Relaxed crystal structures

C6H3O2NCl2 (P21/m), relaxed in r2SCAN+D4:
{"group": "P2_1/m", "cell": {"a": 3.808, "b": 13.654, "c": 6.801, "beta": 95.31}, "sites": [["C", "2e", 0.0525, 0.25, 0.1114], ["C", "2e", 0.3369, 0.25, 0.7541], ["C", "4f", 0.121, 0.1605, 0.0265], ["C", "4f", 0.2639, 0.1623, 0.8463], ["H", "2e", 0.4559, 0.25, 0.6159], ["H", "4f", 0.0627, 0.0928, 0.0987], ["O", "4f", 0.1738, 0.6708, 0.628], ["N", "2e", 0.8912, 0.25, 0.2988], ["Cl", "4f", 0.3534, 0.0532, 0.7337]]}
